Relaxed crystal structures

CsSe (Immm), relaxed in r2SCAN:
{"group": "Immm", "cell": {"a": 5.414, "b": 7.625, "c": 9.473}, "sites": [["Cs", "4i", 0, 0, 0.2745], ["Se", "4g", 0, 0.3429, 0]]}

CsRbS2 (Imm2), relaxed in r2SCAN:
{"group": "Imm2", "cell": {"a": 5.091, "b": 7.244, "c": 8.79}, "sites": [["Cs", "2a", 0, 0, 0.266], ["Rb", "2a", 0, 0, 0.7271], ["S", "4d", 0, 0.3537, 1.0049]]}

Cs2AgCuO4 (Amm2), relaxed in r2SCAN:
{"group": "Amm2", "cell": {"a": 5.722, "b": 5.232, "c": 12.39}, "sites": [["Cs", "2a", 0, 0, 0.308], ["Cs", "2b", 0.5, 0, 0.6879], ["Ag", "2a", 0, 0, 0.003], ["Cu", "2b", 0.5, 0, 0.999], ["O", "4c", 0.2729, 0, 0.1029], ["O", "4c", 0.2652, 0, 0.8989]]}

Cs4SeS3 (Pmm2), relaxed in r2SCAN:
{"group": "Pmm2", "cell": {"a": 5.255, "b": 9.083, "c": 7.462}, "sites": [["Cs", "2g", 0, 0.264, 0.997], ["Cs", "2h", 0.5, 0.2268, 0.5074], ["S", "1a", 0, 0, 0.3597], ["S", "1a", 0, 0, 0.6433], ["S", "1d", 0.5, 0.5, 0.8521], ["Se", "1d", 0.5, 0.5, 0.1547]]}

CsS (P-62m), relaxed in r2SCAN:
{"group": "P-62m", "cell": {"a": 9.357, "c": 6.375}, "sites": [["Cs", "3f", 0.3029, 0, 0], ["Cs", "3g", 0.6403, 0, 0.5], ["S", "2e", 0, 0, 0.3343], ["S", "4h", "1/3", "2/3", 0.1669]]}

Cs2Rb2SeS3 (Pmm2), relaxed in r2SCAN:
{"group": "Pmm2", "cell": {"a": 5.136, "b": 8.926, "c": 7.287}, "sites": [["Cs", "2g", 0, 0.2613, 0.997], ["Rb", "2h", 0.5, 0.2195, 0.5062], ["S", "1a", 0, 0, 0.3547], ["S", "1a", 0, 0, 0.6451], ["S", "1d", 0.5, 0.5, 0.8503], ["Se", "1d", 0.5, 0.5, 0.1617]]}
